Monoclinic WP4 from first principles

This crystal was modelled from VP4 (C2/m; itself a constructed crystal) by replacing V by W.

Method
The geometry is from r2SCAN (our DFT code, 500 eV cutoff) under symmetry constraints. Values from PBEsol (our DFT code) follow a separate relaxation.

Computing times, on virtual CPUs of a shared AMD EPYC server
Method | k-points | One run
r2SCAN (our DFT code) | 13×13×8 | 72 s on 1 CPU
PBEsol (our DFT code) | 13×13×8 | 37 s on 1 CPU
rSCAN (VASP) | 13×13×8 | not given
HSE06 (our DFT code) | 11×11×7 | 44 s on 6 CPUs
HISS (our DFT code) | 11×11×7 | 45 s on 6 CPUs
One run is the wall time to compute the 5-atom cell from scratch, at fixed geometry with those k-points, plus any analysis of its bands, orbitals and charges, which differs between methods.

The formation energy's elemental references include orthorhombic P. The plasma energy is the unscreened one, from the bands' slopes on the Fermi surface, which was sampled on a fine grid of its own, and not on the k-mesh. It is not the plasmon's energy, which is shifted by transitions between bands. Among metals that have been measured, Drude fits to optical data mostly come within 10% of such values for simple and noble metals. They are up to about 40% lower for transition metals and their compounds, and lower still for strongly correlated ones. The mean over directions is a root mean square. Spin-orbit coupling can matter with W: in tests on metals with 5d elements, it lowered the plasma energy by 5% typically and 17% at most. The product ρλ of resistivity and mean free path follows from the Fermi surface alone, which was sampled on a fine grid of its own, and not on the k-mesh. It assumes one mean free path λ for all electrons, and gives neither ρ nor λ by itself. The smaller it is, the less resistivity a thin film's or wire's surfaces add. As a guide to real films it is rough: among metals that have been measured, fits to resistivity against thickness match it for some, and are larger for most, at times tenfold. The mean over directions is a harmonic one. Spin-orbit coupling can matter with W: in tests on W and Pt, it raised ρλ by 10 to 25%.

Structure
The crystal is monoclinic (C2/m). Its primitive cell in POSCAR format:
WP4
1.0
5.0198 -1.6681 0.0114
5.0198 1.6681 0.0114
-1.6617 0 4.8957
P W
4 1
Direct
0.2275 0.2275 0.3427
0.7725 0.7725 0.6573
0.435 0.435 0.2817
0.565 0.565 0.7183
0 0 0

Stability
At 0 K, PBEsol in the program VASP finds no imaginary vibration at the zone centre.

Properties
Property | r2SCAN | PBEsol
Formation energy (eV/atom) | −0.228 | −0.255
Volume per atom (Å³) | 16.41 | 16.12
Drude plasma energy (mean over directions), in eV | 3.43 | 3.55
Resistivity times mean free path, ρλ (mean over directions), in 10⁻¹⁶ Ω m² | 22.4 | 20.5

It has no band gap in r2SCAN, and the states at the Fermi level are mainly W d and P p. It has none in HSE06 or HISS either.